Relaxed point defects in SrCN2 (P63/mmc)

Each is one defect in a periodic cell, named by the atoms that it adds and removes. Nearby atoms may have rearranged, and its site needn't be the most stable one. Unless it was free, the lattice is the bulk crystal's, which may come from another functional.

One N vacancy (C14N27Sr14, charge -3), loosely relaxed in r2SCAN:
55
Lattice="1.9833 10.3058 0 -7.9334 6.8705 0 -1.9833 3.4353 10.0899" pbc="T T T"
Sr -2.112 10.237 0.062
Sr -2.058 3.307 0.27
Sr 1.833 10.425 0.356
Sr -6.231 10.134 0.738
N -5.957 5.548 1.225
N -2.061 5.752 1.282
N -0.178 8.976 1.339
N -2.276 12.544 1.296
N -6.044 12.727 1.34
N -3.97 8.948 1.396
C -8.085 8.815 2.214
C -5.866 5.682 2.449
C -1.977 5.839 2.51
C -2.138 12.593 2.523
C -0.074 9.03 2.569
C -3.857 9.062 2.62
C -5.953 12.79 2.57
N -7.416 9.558 3.191
N -5.716 5.769 3.674
N -1.898 5.899 3.739
N 0.004 9.073 3.799
N -3.727 9.18 3.84
N -2.046 12.623 3.751
N -5.867 12.852 3.797
Sr -5.825 17.517 4.375
Sr -1.645 3.355 4.462
Sr -5.923 10.397 4.874
Sr -1.842 10.373 5.127
Sr -3.875 13.863 5.122
Sr -3.857 6.913 5.153
Sr -7.864 13.773 5.222
N 0.243 11.6 6.143
N -5.922 8.08 6.238
N -3.859 11.528 6.329
N -3.901 4.671 6.438
N -7.92 11.423 6.391
N -5.865 14.835 6.446
N -1.908 8.091 6.547
C 0.073 11.501 7.363
C -5.976 8.005 7.468
C -8.017 11.429 7.626
C -3.967 11.475 7.552
C -5.983 14.784 7.674
C -2.007 14.909 7.664
C -1.967 7.963 7.779
N -0.122 11.377 8.578
N -6.008 7.933 8.705
N -4.064 11.414 8.782
N -8.098 11.435 8.86
N -6.097 14.736 8.904
N -2.11 14.847 8.897
N -2.033 7.849 9.002
Sr -6.081 17.11 9.907
Sr -6.065 10.241 9.992
Sr -2.043 10.276 10.014

One N vacancy (C14N27Sr14, charge +1), relaxed in r2SCAN:
55
Lattice="1.9833 10.3058 0 -7.9334 6.8705 0 -1.9833 3.4353 10.0899" pbc="T T T"
Sr -3.975 6.884 0.014
Sr -0.002 6.855 0.019
Sr -1.966 10.301 0.038
Sr -3.971 13.738 0.024
N -5.961 5.743 1.298
N -1.999 5.712 1.307
N -3.981 9.17 1.311
N 0.031 9.156 1.304
N -5.955 12.576 1.306
N -1.964 12.608 1.311
C -7.937 9.158 2.139
C -5.95 5.735 2.531
C -1.998 5.715 2.541
C -3.976 9.17 2.545
C 0.014 9.15 2.537
C -5.958 12.584 2.539
C -1.967 12.601 2.544
N -7.94 9.17 3.316
N -1.995 5.717 3.774
N -0.003 9.149 3.77
N -3.974 9.168 3.778
N -5.964 12.591 3.773
N -1.966 12.592 3.777
N -3.958 16.036 3.764
Sr -5.948 17.115 5.04
Sr -2.032 3.464 5.076
Sr -3.973 6.877 5.071
Sr -5.906 10.342 5.069
Sr -1.975 10.298 5.071
Sr -7.937 13.735 5.069
Sr -3.965 13.743 5.061
N -6.008 8.046 6.306
N 0.058 11.472 6.304
N -5.945 14.891 6.346
N -3.958 4.585 6.391
N -1.985 8.009 6.397
N -7.937 11.401 6.352
N -3.963 11.451 6.351
C -5.99 8.039 7.54
C 0.031 11.453 7.537
C -1.986 7.976 7.628
C -7.964 11.438 7.586
C -3.964 11.454 7.586
C -5.936 14.89 7.579
C -1.953 14.905 7.624
N -5.969 8.03 8.774
N -7.985 11.476 8.82
N -3.963 11.456 8.818
N -5.925 14.887 8.812
N -7.935 18.302 8.771
N -1.987 7.948 8.865
N -1.935 14.918 8.859
Sr -4.046 6.924 10.073
Sr -7.856 13.776 10.08
Sr -7.937 20.531 10.058

One N vacancy (C14N27Sr14, charge -1, atomic moments summing to 0.8 μB), loosely relaxed in r2SCAN:
55
Lattice="1.9833 10.3058 0 -7.9334 6.8705 0 -1.9833 3.4353 10.0899" pbc="T T T"
Sr -1.968 3.384 0.246
Sr -5.945 10.241 0.198
Sr -7.916 6.975 0.296
N -5.854 5.593 1.279
N -1.971 5.764 1.336
N -3.863 9.121 1.317
N -0.076 9.059 1.294
N -5.942 12.639 1.286
N -2.114 12.572 1.302
C -7.944 8.832 2.234
C -5.848 5.648 2.51
C -3.892 9.124 2.55
C -0.086 9.091 2.524
C -2.07 12.575 2.535
C -5.946 12.679 2.52
C -1.98 5.798 2.57
N -8.003 9.408 3.393
N -5.838 5.697 3.743
N -1.991 5.822 3.802
N -3.934 9.133 3.782
N -0.098 9.118 3.759
N -2.018 12.584 3.767
N -5.952 12.707 3.752
Sr -5.945 17.323 4.677
Sr -6.032 10.307 4.887
Sr -1.923 3.442 4.963
Sr -3.974 6.872 5.147
Sr -1.989 10.317 5.105
Sr -7.924 13.769 5.135
Sr -3.955 13.784 5.091
N -6.032 8.057 6.276
N -4.036 11.444 6.293
N 0.072 11.472 6.276
N -5.935 15.008 6.313
N -3.919 4.561 6.411
N -7.913 11.443 6.376
N -1.984 8.036 6.47
C -5.954 8.012 7.508
C -4.009 11.438 7.525
C 0.028 11.494 7.512
C -5.972 14.91 7.542
C -7.941 11.454 7.611
C -1.927 14.899 7.646
C -1.985 7.965 7.704
N -5.87 7.967 8.742
N -7.957 18.377 8.745
N -3.976 11.434 8.759
N -7.96 11.47 8.845
N -6.008 14.807 8.775
N -1.984 7.904 8.936
N -1.928 14.932 8.88
Sr -1.976 10.3 10.042
Sr -5.971 17.169 9.957
Sr -5.943 10.274 10.064
Sr -3.957 13.73 10.061

One N vacancy (C14N27Sr14, charge -2, atomic moments summing to 0.4 μB), loosely relaxed in r2SCAN:
55
Lattice="1.9833 10.3058 0 -7.9334 6.8705 0 -1.9833 3.4353 10.0899" pbc="T T T"
Sr -7.752 6.914 0.268
Sr -5.882 10.154 0.258
Sr -1.671 3.25 0.757
N -5.71 5.556 1.301
N -3.737 9.042 1.297
N 0.047 9.063 1.287
N -5.85 12.616 1.275
N -1.876 5.806 1.385
N -2.022 12.478 1.358
C -7.666 8.896 2.23
C -5.799 5.614 2.532
C -3.818 9.087 2.529
C -0.073 9.104 2.514
C -5.949 12.712 2.501
C -1.983 5.86 2.615
C -2.101 12.534 2.59
N -0.489 2.613 3.182
N -0.186 9.151 3.741
N -6.053 12.79 3.727
N -2.091 5.917 3.842
N -3.899 9.134 3.757
N -2.18 12.591 3.819
N -3.884 15.956 3.762
Sr -6.202 10.255 4.544
Sr -6.001 17.443 4.518
Sr -2.015 3.47 4.916
Sr -2.071 10.335 5.14
Sr -4.068 6.904 5.208
Sr -0.063 6.933 5.167
Sr -4.049 13.793 5.153
N -6.167 8.151 6.105
N -4.189 11.407 6.262
N -7.948 11.451 6.335
N 0.002 11.501 6.275
N -6.032 15.029 6.339
N -4.039 4.61 6.53
N -2.058 8.057 6.558
C -6.109 8.116 7.343
C -4.035 11.402 7.483
C 0.038 11.479 7.509
C -7.901 11.435 7.569
C -5.976 14.908 7.564
C -2.011 7.944 7.791
C -1.925 14.939 7.762
N -6.035 8.073 8.57
N -3.868 11.401 8.711
N -7.872 18.317 8.746
N -7.849 11.43 8.806
N -5.915 14.78 8.795
N -1.957 7.846 9.018
N -1.81 14.954 8.991
Sr -5.822 10.199 10.003
Sr -1.89 10.269 10.043
Sr -3.871 13.701 10.04
Sr -5.85 17.131 9.952

One Sr vacancy (C14N28Sr13, charge -2), loosely relaxed in r2SCAN:
55
Lattice="1.9833 10.3058 0 -7.9334 6.8705 0 -1.9833 3.4353 10.0899" pbc="T T T"
Sr -1.977 3.402 0.016
Sr -3.981 6.882 0.008
Sr 0.04 6.861 0.016
N -1.977 5.718 1.254
N -4.002 9.182 1.293
N -1.979 12.533 1.295
N -5.892 12.612 1.301
N 0.003 2.746 1.419
N -5.547 5.5 1.428
N -0.382 8.908 1.428
C -1.98 5.731 2.482
C -3.982 9.179 2.522
C -5.92 12.603 2.529
C -2.004 12.568 2.524
C -5.778 5.617 2.62
C -0.183 9.04 2.623
C -7.928 9.365 2.613
N -1.984 5.744 3.719
N -7.928 9.127 3.831
N -3.964 9.175 3.756
N 0.003 9.166 3.844
N -5.95 12.597 3.764
N -2.028 12.602 3.757
N -4.011 16.035 3.838
Sr -3.972 6.861 5.003
Sr -0.003 6.873 5.036
Sr -5.965 10.306 5.035
Sr -1.984 10.319 5.044
Sr -5.969 17.181 5.031
Sr -1.985 3.436 5.055
Sr -3.984 13.755 5.068
N -3.948 4.586 6.236
N -7.956 11.454 6.235
N -5.92 8.015 6.319
N -2.006 8.02 6.309
N -3.986 11.446 6.319
N -0.027 11.491 6.251
N -5.965 14.87 6.357
C -2.018 8.002 7.544
C -0.006 11.244 7.467
C -7.753 11.563 7.456
C -2.155 14.986 7.46
C -5.927 8.035 7.553
C -3.952 11.429 7.553
C -5.951 14.873 7.593
N -7.538 11.678 8.65
N -2.357 15.085 8.658
N -7.916 17.853 8.658
N -2.028 7.983 8.773
N -5.935 8.057 8.783
N -3.915 11.411 8.782
N -5.936 14.876 8.822
Sr -7.957 13.728 10.071
Sr -3.945 13.715 10.062
Sr -5.935 17.196 10.071

One Sr vacancy (C14N28Sr13, charge -1, atomic moments summing to 0.7 μB), relaxed in r2SCAN:
55
Lattice="1.9833 10.3058 0 -7.9334 6.8705 0 -1.9833 3.4353 10.0899" pbc="T T T"
Sr -2 3.411 0.002
N -1.979 5.724 1.266
N -4.007 9.178 1.29
N -1.975 12.538 1.293
N -5.897 12.612 1.303
N -0.008 2.75 1.423
N -5.533 5.503 1.438
N -0.38 8.901 1.432
C -1.981 5.734 2.495
C -3.985 9.178 2.519
C -5.929 12.599 2.532
C -2.001 12.569 2.522
C -5.761 5.614 2.63
C -0.176 9.04 2.625
C -7.938 9.365 2.615
N -1.985 5.745 3.73
N -7.937 9.126 3.832
N -3.966 9.177 3.753
N 0.014 9.169 3.845
N -5.962 12.59 3.767
N -2.026 12.598 3.756
N -3.994 16.024 3.847
Sr -2.003 3.432 5.025
Sr -3.961 6.894 5.019
Sr -0.009 6.874 5.039
Sr -5.953 10.292 5.04
Sr -1.996 10.323 5.041
Sr -3.988 13.723 5.055
Sr -5.947 17.184 5.059
N -3.96 4.594 6.227
N -7.964 11.45 6.235
N -5.922 8.018 6.321
N -1.99 8.026 6.308
N -3.985 11.443 6.323
N -0.016 11.491 6.251
N -5.963 14.869 6.347
C -2.173 14.991 7.449
C -2.007 8.005 7.543
C 0.004 11.243 7.466
C -7.758 11.565 7.453
C -5.931 8.036 7.556
C -3.95 11.429 7.557
C -5.951 14.871 7.582
N -7.538 11.689 8.646
N -2.38 15.087 8.645
N -7.907 17.85 8.656
N -2.023 7.982 8.772
N -5.942 8.055 8.785
N -3.912 11.416 8.785
N -5.938 14.872 8.81
Sr -5.948 10.324 10.082
Sr -1.947 10.291 10.084
Sr -7.956 13.738 10.08
Sr -3.955 13.705 10.082
Sr -5.916 17.185 10.077

One C vacancy (C13N28Sr14, charge -4), loosely relaxed in r2SCAN:
55
Lattice="1.9833 10.3058 0 -7.9334 6.8705 0 -1.9833 3.4353 10.0899" pbc="T T T"
Sr -1.864 3.36 0.039
Sr -3.966 6.845 0.039
Sr 0.019 6.879 0.021
Sr -6.08 10.237 0.042
Sr -2.01 10.305 0.029
Sr -7.911 7.026 0.066
N -0.006 2.311 0.72
N -5.893 5.661 1.313
N -1.961 5.774 1.271
N -3.918 9.134 1.295
N -0.06 9.135 1.291
N -2.064 12.571 1.295
N -5.926 12.662 1.291
C -5.909 5.659 2.544
C -1.966 5.773 2.501
C -3.928 9.138 2.526
C -0.056 9.15 2.522
C -2.071 12.574 2.526
C -5.916 12.66 2.522
N -1.978 5.781 3.731
N -3.93 9.14 3.757
N -0.057 9.157 3.752
N -2.085 12.579 3.757
N -5.906 12.666 3.753
N -3.935 15.957 3.775
N -7.93 9.141 4.301
Sr -1.847 3.36 4.97
Sr -3.957 6.846 5.006
Sr 0.011 6.884 4.99
Sr -6.095 10.228 4.99
Sr -2.008 10.313 5.018
Sr -5.947 17.321 5.004
Sr -3.973 13.737 5.1
N -1.978 8.013 6.224
N -4.002 4.618 6.275
N -5.97 14.796 6.341
N -5.737 7.906 6.41
N -0.189 11.348 6.41
N -3.89 11.484 6.388
N -7.959 11.672 6.35
C -1.987 8.138 7.456
C -2.094 14.831 7.503
C -5.872 7.978 7.628
C -0.099 11.367 7.634
C -7.841 11.507 7.562
C -3.93 11.465 7.615
C -5.919 14.864 7.569
N -1.997 8.25 8.674
N -2.155 14.738 8.725
N -7.732 11.337 8.775
N -3.975 11.443 8.849
N -5.871 14.937 8.798
N -6.012 8.051 8.851
N -7.929 18.269 8.864
Sr -5.95 17.182 10.069

One C vacancy (C13N28Sr14, charge -3, atomic moments summing to 0.7 μB), relaxed in r2SCAN:
55
Lattice="1.9833 10.3058 0 -7.9334 6.8705 0 -1.9833 3.4353 10.0899" pbc="T T T"
Sr 0.013 6.89 0.001
Sr -1.881 3.371 0.149
Sr -7.928 7.006 0.156
Sr -6.06 10.245 0.154
N -0.005 2.317 1.013
N -5.876 5.66 1.301
N -1.989 5.808 1.282
N -3.893 9.132 1.289
N -0.07 9.122 1.295
N -2.082 12.568 1.288
N -5.924 12.694 1.291
C -5.882 5.655 2.532
C -1.987 5.803 2.514
C -3.895 9.126 2.52
C -0.066 9.118 2.526
C -2.085 12.564 2.52
C -5.923 12.689 2.522
N -1.991 5.8 3.744
N -3.895 9.124 3.751
N -0.06 9.11 3.757
N -2.091 12.562 3.751
N -5.92 12.684 3.753
N -3.905 15.954 3.764
N -7.934 9.134 4.027
Sr -1.872 3.369 4.887
Sr -6.07 10.227 4.874
Sr -5.95 17.293 4.908
Sr -1.991 10.306 5.044
Sr -3.955 6.851 5.055
Sr -7.921 13.739 5.058
Sr -3.969 13.739 5.1
N -3.966 4.593 6.309
N -1.977 8.012 6.302
N -3.939 11.443 6.341
N -7.936 11.531 6.334
N -5.964 14.847 6.338
N -5.855 7.968 6.358
N -0.087 11.408 6.365
C -1.981 8.068 7.538
C -2.021 14.864 7.543
C -5.907 8.002 7.587
C -3.954 11.445 7.57
C -0.052 11.427 7.595
C -7.893 11.471 7.564
C -5.945 14.872 7.571
N -5.964 8.037 8.819
N -1.985 8.12 8.763
N -7.853 11.411 8.793
N -3.969 11.449 8.806
N -2.056 14.829 8.772
N -5.923 14.898 8.803
N -7.945 18.316 8.829
Sr -5.952 17.187 10.028
Sr -5.952 10.294 10.074
Sr -3.978 13.751 10.076

One interstitial N atom (C14N29Sr14, charge +1, atomic moments summing to 1.4 μB), loosely relaxed in r2SCAN:
57
Lattice="1.9833 10.3058 0 -7.9334 6.8705 0 -1.9833 3.4353 10.0899" pbc="T T T"
Sr -0.045 6.82 0.042
Sr -4.015 6.923 0.093
Sr -1.947 10.316 0.092
Sr -3.981 13.748 0.131
N 0.097 2.277 0.76
N -2.042 5.658 1.262
N -6.055 5.79 1.309
N 0.082 9.163 1.286
N -4.078 9.275 1.273
N -5.993 12.46 1.264
N -1.918 12.654 1.293
N -0.514 2.625 1.825
C -2.031 5.63 2.494
C -6.055 5.773 2.543
C 0.096 9.187 2.519
C -4.057 9.266 2.507
C -5.956 12.461 2.498
C -1.9 12.651 2.526
C -8.115 9.288 3.033
N -2.015 5.617 3.728
N -4.026 9.243 3.741
N -5.925 12.479 3.731
N 0.095 9.207 3.753
N -1.891 12.637 3.76
N -4.059 16.059 3.775
N -7.905 9.149 4.191
Sr -0.009 6.841 4.905
Sr -3.99 6.904 4.943
Sr -1.951 10.305 4.986
Sr -3.961 13.73 4.974
Sr -2.109 3.511 5.258
Sr -5.817 10.368 5.278
Sr -5.931 17.045 5.278
N -1.964 7.994 6.233
N -4.095 4.682 6.338
N -7.942 11.515 6.299
N -5.972 14.708 6.334
N -5.875 7.993 6.368
N -0.028 11.435 6.355
N -3.813 11.519 6.404
C -1.999 8.028 7.464
C -7.919 11.467 7.53
C -6.011 8.062 7.59
C -0.025 11.345 7.584
C -3.9 11.5 7.636
C -5.857 14.851 7.552
C -2.07 14.921 7.568
N -2.03 8.06 8.699
N -6.139 8.129 8.815
N -7.899 11.417 8.761
N -2.016 14.853 8.798
N -5.758 15 8.772
N -7.95 18.137 8.814
N -3.993 11.475 8.864
Sr -4.129 6.963 9.844
Sr -7.808 13.84 9.759
Sr -0.002 13.577 9.878

One interstitial N atom (C14N29Sr14, charge -1), relaxed in r2SCAN:
57
Lattice="1.9833 10.3058 0 -7.9334 6.8705 0 -1.9833 3.4353 10.0899" pbc="T T T"
Sr -7.878 6.908 0.121
Sr -4.007 6.891 0.066
Sr -5.96 10.246 0.13
N -1.985 12.579 1.243
N -0.199 2.403 1.281
N -5.864 5.511 1.286
N -1.982 5.745 1.268
N 0.009 9.128 1.283
N -3.734 9.196 1.29
N -5.932 12.616 1.279
N -6.742 8.471 1.766
C -5.901 5.603 2.511
C -1.98 5.75 2.5
C -0.007 9.137 2.515
C -3.835 9.178 2.515
C -5.945 12.618 2.511
C -2.002 12.581 2.475
C -7.69 9.012 2.565
N -1.983 5.758 3.733
N -0.019 9.147 3.748
N -3.937 9.161 3.745
N -5.96 12.616 3.744
N -2.02 12.585 3.709
N -3.954 16.004 3.742
N -7.988 9.183 3.799
Sr -1.974 3.428 4.981
Sr -3.974 6.876 5.012
Sr -5.986 10.273 4.968
Sr -1.98 10.306 5.028
Sr -3.978 13.737 5.028
Sr -5.94 17.222 4.959
Sr -7.932 13.743 5.052
N -3.971 4.581 6.294
N -5.933 8.008 6.313
N -1.986 8.017 6.316
N -3.981 11.44 6.308
N -7.934 11.457 6.315
N -0.009 11.452 6.324
N -5.949 14.898 6.311
C -5.943 8.031 7.545
C -3.976 11.423 7.542
C -7.928 11.453 7.549
C -5.951 14.855 7.545
C -1.954 14.885 7.528
C -1.961 8.019 7.551
C -0.006 11.464 7.558
N -1.94 8.02 8.782
N -5.955 8.051 8.778
N -7.922 11.447 8.781
N -3.97 11.409 8.775
N -5.948 14.814 8.777
N -1.924 14.886 8.759
N -7.935 18.342 8.791
Sr -3.968 6.893 10.042
Sr -3.899 13.735 10.018
Sr -5.947 17.123 10.002
Sr -1.977 10.293 10.076

One interstitial N atom (C14N29Sr14, charge -3), relaxed in r2SCAN:
57
Lattice="1.9833 10.3058 0 -7.9334 6.8705 0 -1.9833 3.4353 10.0899" pbc="T T T"
Sr -2.045 3.449 0.025
Sr -4.071 6.887 0.038
Sr -7.857 7.07 0.402
Sr -6.104 10.095 0.413
N -0.388 2.495 1.322
N -5.873 5.439 1.257
N -2.06 5.817 1.296
N -0.06 9.121 1.293
N -3.729 9.166 1.272
N -5.984 12.642 1.278
N -2.141 12.555 1.274
C -2.003 5.799 2.527
N -6.538 8.329 2.49
C -7.728 9.027 2.516
C -0.04 9.101 2.524
C -3.709 9.159 2.501
C -5.964 12.649 2.509
C -2.095 12.551 2.507
C -3.853 15.757 2.486
N -3.677 9.165 3.731
N -8.27 9.356 3.738
N -2.061 12.542 3.74
N -5.95 12.635 3.741
N -3.82 15.756 3.716
N -1.957 5.802 3.758
N 0.003 9.089 3.755
Sr -6.054 10.105 4.612
Sr -5.821 17.36 4.607
Sr -3.996 6.883 4.947
Sr -1.968 3.44 5.071
Sr -1.896 10.304 5.105
Sr -7.913 13.713 5.116
Sr -3.972 13.668 5.116
N -5.94 8.018 6.226
N -4.032 4.643 6.348
N -3.973 11.34 6.299
N -5.938 14.92 6.296
N -1.982 7.966 6.355
N 0.071 11.434 6.354
N -7.86 11.457 6.387
C -5.999 8.05 7.457
C -4.004 11.362 7.529
C -5.965 14.853 7.528
C -1.981 7.997 7.593
C -7.925 11.459 7.618
C -0.007 11.462 7.584
C -1.998 14.912 7.582
N -6.056 8.076 8.688
N -1.981 8.031 8.821
N -4.026 11.393 8.765
N -5.986 14.785 8.761
N -1.955 14.872 8.811
N -8.018 18.353 8.817
N -7.99 11.46 8.852
Sr -6.021 17.106 9.92
Sr -3.943 13.743 10.006
Sr -2.022 10.303 10.07

One interstitial N atom (C14N29Sr14, charge +2, atomic moments summing to 0.7 μB), loosely relaxed in r2SCAN:
57
Lattice="1.9833 10.3058 0 -7.9334 6.8705 0 -1.9833 3.4353 10.0899" pbc="T T T"
Sr 0.022 6.996 0.08
Sr -1.905 10.5 0.121
Sr -4.028 13.83 0.124
N -6.249 7.062 0.981
N -2.107 5.951 1.214
N 0.29 9.428 1.195
N -3.902 9.307 1.272
N -5.988 12.624 1.342
N -1.931 12.839 1.322
N -6.922 8.151 1.469
N -6.026 5.928 1.707
C -2.113 5.859 2.445
C 0.209 9.312 2.424
C -3.97 9.151 2.492
C -2.055 12.697 2.542
C -7.398 8.379 2.638
C -5.933 12.582 2.576
C -6.08 5.852 2.978
N -7.894 8.813 3.635
N -2.103 5.756 3.675
N -4.044 9.002 3.716
N 0.112 9.188 3.652
N -5.893 12.541 3.806
N -2.164 12.553 3.76
N -4.069 15.946 4.149
Sr -2.073 3.403 4.822
Sr -0.024 6.841 4.932
Sr -2.018 10.214 4.924
Sr -5.916 10.24 5.026
Sr -3.896 6.884 5.211
Sr -4.01 13.555 5.303
Sr -6.111 17.03 5.409
N -8.023 11.327 6.082
N -3.892 4.492 6.314
N -0.162 11.512 6.273
N -6.013 7.981 6.372
N -1.895 8.02 6.392
N -3.972 11.21 6.38
N -6.059 14.702 6.454
C -7.974 11.555 7.294
C -0.076 11.421 7.498
C -2.059 15.034 7.512
C -6.104 8.125 7.59
C -1.95 8.056 7.624
C -3.872 11.46 7.584
C -5.975 14.868 7.673
N -7.938 11.768 8.507
N -2.171 15.247 8.724
N -7.911 18.227 8.726
N -6.187 8.265 8.816
N -3.788 11.722 8.786
N -2.013 8.092 8.859
N -5.89 15.041 8.891
Sr -2.129 3.509 9.322
Sr -5.906 10.636 9.838
Sr -4.186 7.184 9.951
Sr -7.863 13.867 10.025

One interstitial N atom (C14N29Sr14, charge -2, atomic moments summing to 0.7 μB), relaxed in r2SCAN:
57
Lattice="1.9833 10.3058 0 -7.9334 6.8705 0 -1.9833 3.4353 10.0899" pbc="T T T"
Sr -2.044 3.455 0.023
Sr -4.04 6.875 0.03
Sr -7.904 6.986 0.299
Sr -6.061 10.178 0.303
N -0.326 2.457 1.314
N -5.88 5.48 1.266
N -2.036 5.791 1.29
N -0.057 9.123 1.29
N -3.764 9.168 1.278
N -5.976 12.643 1.281
N -2.106 12.565 1.271
N -6.556 8.323 2.431
C -1.995 5.778 2.522
C -7.711 9.012 2.511
C -0.047 9.107 2.522
C -3.759 9.163 2.508
C -5.964 12.649 2.513
C -2.07 12.561 2.504
C -3.876 15.801 2.496
N -3.753 9.165 3.74
N -8.186 9.303 3.744
N -5.956 12.639 3.745
N -2.044 12.555 3.738
N -3.86 15.814 3.728
N -1.961 5.778 3.754
N -0.019 9.096 3.754
Sr -6.027 10.189 4.743
Sr -5.879 17.281 4.723
Sr -1.977 3.443 5.037
Sr -3.986 6.876 4.972
Sr -1.927 10.299 5.083
Sr -7.919 13.715 5.102
Sr -3.983 13.684 5.093
N -5.945 8.009 6.239
N -3.995 4.609 6.345
N -4.006 11.36 6.295
N 0.06 11.432 6.345
N -5.947 14.936 6.309
N -1.985 7.974 6.357
N -7.871 11.439 6.377
C -5.984 8.033 7.471
C -4.015 11.378 7.527
C -5.986 14.866 7.541
C -1.977 7.993 7.593
C -7.925 11.447 7.609
C 0 11.472 7.577
C -1.978 14.893 7.579
N -6.022 8.052 8.704
N -1.972 8.015 8.823
N -4.017 11.402 8.762
N -7.978 11.455 8.843
N -6.018 14.795 8.773
N -1.952 14.873 8.81
N -7.995 18.377 8.81
Sr -6.003 17.114 9.949
Sr -3.95 13.739 10.024
Sr -2.013 10.307 10.078

One interstitial Sr atom (C14N28Sr15, charge +2), loosely relaxed in r2SCAN:
57
Lattice="1.9833 10.3058 0 -7.9334 6.8705 0 -1.9833 3.4353 10.0899" pbc="T T T"
Sr -2.12 10.289 0.014
Sr -3.85 6.962 0.067
Sr -2.129 3.437 0.174
Sr -5.9 10.426 0.243
N -0.036 1.687 1.052
N -1.835 5.71 1.299
N -5.939 13.113 1.285
N -4.034 9.193 1.407
N -2.096 12.527 1.356
N -5.371 5.473 1.519
N -0.572 8.818 1.503
Sr -5.974 16.214 1.575
C -7.958 8.785 2.28
C -1.898 5.728 2.529
C -5.953 12.85 2.497
C -3.92 9.164 2.633
C -2.056 12.509 2.587
C -5.619 5.592 2.717
C -0.357 9.004 2.699
N -7.943 8.979 3.495
N -5.968 12.59 3.699
N -1.967 5.727 3.762
N -2.003 12.499 3.821
N -3.827 9.137 3.861
N 0.055 9.215 3.851
N -4.066 16.043 3.868
Sr -1.949 3.376 4.854
Sr -5.926 10.252 4.936
Sr -3.926 6.887 5.082
Sr -7.918 13.715 5.078
Sr -3.988 13.668 5.078
Sr -1.98 10.297 5.22
Sr -5.963 17.168 5.324
N -3.845 4.502 6.311
N -5.902 8.052 6.344
N -7.956 11.34 6.319
N -4.076 11.406 6.299
N -5.942 14.814 6.408
N -1.938 7.948 6.452
N 0.028 11.566 6.679
C -2.315 15.024 7.442
C -4.008 11.453 7.529
C -7.581 11.613 7.47
C -5.87 8.111 7.577
C -6.034 14.881 7.637
C -1.973 7.791 7.672
C 0.021 11.821 7.883
Sr -1.976 4.417 8.603
N -2.581 15.217 8.626
N -7.398 11.861 8.661
N -5.851 8.16 8.807
N -3.919 11.5 8.756
N -2.01 7.63 8.901
N -6.12 14.966 8.863
N -7.921 18.97 9.101
Sr -2.05 10.254 9.929
Sr -5.816 17.242 9.982

One interstitial Sr atom (C14N28Sr15, charge +1, atomic moments summing to 0.3 μB), relaxed in r2SCAN:
57
Lattice="1.9833 10.3058 0 -7.9334 6.8705 0 -1.9833 3.4353 10.0899" pbc="T T T"
Sr -0.069 6.832 0.045
Sr -4.001 6.937 0.043
Sr -2.065 10.277 0.035
Sr -6.012 10.376 0.045
Sr -3.986 13.735 0.104
N -2.07 5.707 1.26
N -4.109 9.19 1.34
N -1.97 12.551 1.293
N -5.998 12.676 1.365
N -0.114 2.685 1.462
N -5.735 5.619 1.495
N -0.453 8.916 1.57
Sr -6.038 17.149 1.924
C -1.975 5.768 2.483
C -1.996 12.542 2.522
C -3.981 9.18 2.564
C -5.946 12.612 2.594
C -5.783 5.648 2.726
C -7.88 9.338 2.659
C -0.213 9.024 2.769
N -1.881 5.818 3.714
N -7.756 8.914 3.819
N -3.859 9.167 3.792
N -2.008 12.538 3.756
N -5.895 12.554 3.825
N 0.216 9.248 3.913
N -4.003 16.065 3.938
Sr -1.917 3.434 4.677
Sr -3.841 6.901 5.046
Sr -5.83 10.277 5.077
Sr -1.944 10.31 5.101
Sr -7.852 13.722 5.09
Sr -3.93 13.682 5.102
Sr -5.845 17.151 5.486
N -3.747 4.513 6.227
N -1.87 8.02 6.345
N -7.978 11.331 6.255
N 0.012 11.662 6.344
N -5.737 8.037 6.417
N -3.898 11.429 6.374
N -5.873 14.763 6.447
C -2.216 15.017 7.366
C -0.014 11.289 7.526
C -7.762 11.544 7.455
C -1.968 8.002 7.575
C -5.914 8.078 7.638
C -3.934 11.444 7.608
C -5.946 14.832 7.679
Sr -2.069 3.503 8.215
N -2.479 15.102 8.562
N -7.72 11.667 8.679
N -7.966 17.997 8.744
N -2.065 7.978 8.803
N -3.964 11.461 8.838
N -6.106 8.109 8.852
N -6.017 14.915 8.902
Sr -4.068 6.898 10.042

One interstitial C atom (C15N28Sr14, charge +4), loosely relaxed in r2SCAN:
57
Lattice="1.9833 10.3058 0 -7.9334 6.8705 0 -1.9833 3.4353 10.0899" pbc="T T T"
Sr -1.996 3.422 0.013
Sr -3.909 13.839 0.018
Sr 0.012 6.938 0.162
C -5.978 8.069 0.755
N -5.956 6.609 1.04
N -7.214 8.735 1.24
N -4.735 8.756 1.204
N -0.062 9.311 1.284
N -1.989 12.662 1.312
N -1.997 5.7 1.355
N -5.869 12.739 1.408
C -5.957 6.242 2.277
C -7.464 8.89 2.488
C -4.47 8.901 2.451
C -0.02 9.241 2.516
C -1.961 12.613 2.545
C -1.955 5.661 2.591
C -5.96 12.588 2.631
N -5.954 5.811 3.387
N -7.815 9.107 3.609
N -4.112 9.101 3.572
N 0.011 9.162 3.744
N -1.909 5.626 3.821
N -1.94 12.566 3.776
N -6.044 12.457 3.855
Sr 0.002 6.959 5.001
Sr -1.971 10.298 5.047
Sr -3.974 13.666 4.976
Sr -2.024 3.346 5.081
Sr -3.902 6.785 5.065
Sr -5.973 17.103 5.106
Sr -5.946 10.29 5.232
N -5.91 7.908 6.267
N -2.005 7.994 6.333
N -3.947 11.435 6.338
N 0.014 11.379 6.328
N -5.905 14.831 6.3
N -2.014 14.833 6.269
N -7.881 10.85 7.122
C -5.901 7.923 7.499
C -2.099 14.921 7.493
C -5.889 14.954 7.524
C -2.101 8.093 7.558
C 0.008 11.322 7.558
C -3.855 11.541 7.562
C -7.916 11.19 8.271
N -5.893 7.957 8.734
N -2.161 14.998 8.724
N -2.183 8.185 8.788
N -3.78 11.639 8.792
N -5.888 15.072 8.755
N -7.93 18.151 8.793
N -8.005 11.749 9.408
Sr -0.375 13.579 9.72
Sr -5.546 10.185 9.798
Sr -7.977 14.286 9.851
Sr -4.039 13.873 10.083
